Crystal record: K4SeS5 (Cm)

K4SeS5 was derived from Fr2Se3 (Cmc21; itself a constructed crystal) by replacing 83.3% of the Se by S in an ordered pattern, then replacing Fr by K.

Structure relaxed by r2SCAN in our DFT code. Also run on that structure: the hybrid HSE06 (our DFT code). Relaxed separately: PBEsol (our DFT code).

Computing times, on virtual CPUs of a shared AMD EPYC server
Method | k-points | One run
r2SCAN (our DFT code) | 5×5×4 | 82 s on 1 CPU
PBEsol (our DFT code) | 5×5×4 | 57 s on 1 CPU
r2SCAN+D4 (our DFT code) | 5×5×4 | 60 s on 1 CPU
TM (VASP) | 5×5×4 | not given
HSE06 (our DFT code) | 3×3×2 | 53 s on 1 CPU
DD-RSH-CAM (VASP) | 3×3×2 | not given
One run is the wall time to compute the 10-atom cell from scratch, at fixed geometry with those k-points, plus any analysis of its bands, orbitals and charges, which differs between methods. One run of DD-RSH-CAM (VASP) leaves out the run for its permittivity.

The formation energy's elemental references include the S8 molecule.

The crystal is monoclinic (Cm). Its primitive cell in fractional coordinates:
a, b, c = 6.23, 6.23, 7.482 Å; α, β, γ = 89.61°, 90.39°, 107.59°
S 0.7049 0.2951 0.1903
S 0.8867 0.5703 0.3446
S 0.1059 0.4207 0.8447
S 0.4297 0.1133 0.3446
S 0.5793 0.8941 0.8447
Se 0.2913 0.7087 0.6692
K 0.9216 0.0784 0.5057
K 0.0785 0.9215 0.0044
K 0.6061 0.3939 0.7328
K 0.3961 0.6039 0.2179

Property | Method and value
Band gap (eV) | r2SCAN gives 1.45, HSE06 gives 2.18, PBEsol gives 1.08
Formation energy (eV/atom) | r2SCAN gives −0.975, PBEsol gives −0.834
Volume per atom (Å³) | r2SCAN gives 27.68, PBEsol gives 26.37
Mean static permittivity | r2SCAN gives 7.3
Bulk modulus (GPa) | PBEsol gives 19
Harmonic-mean electron mass (m_e) | r2SCAN gives 0.576, PBEsol gives 0.559

In r2SCAN the valence edge is mainly S p and Se p. The hybrid DD-RSH-CAM in the program VASP disagrees on the band gap, giving 3.14 eV.

At 0 K, r2SCAN finds no imaginary vibration at the zone centre.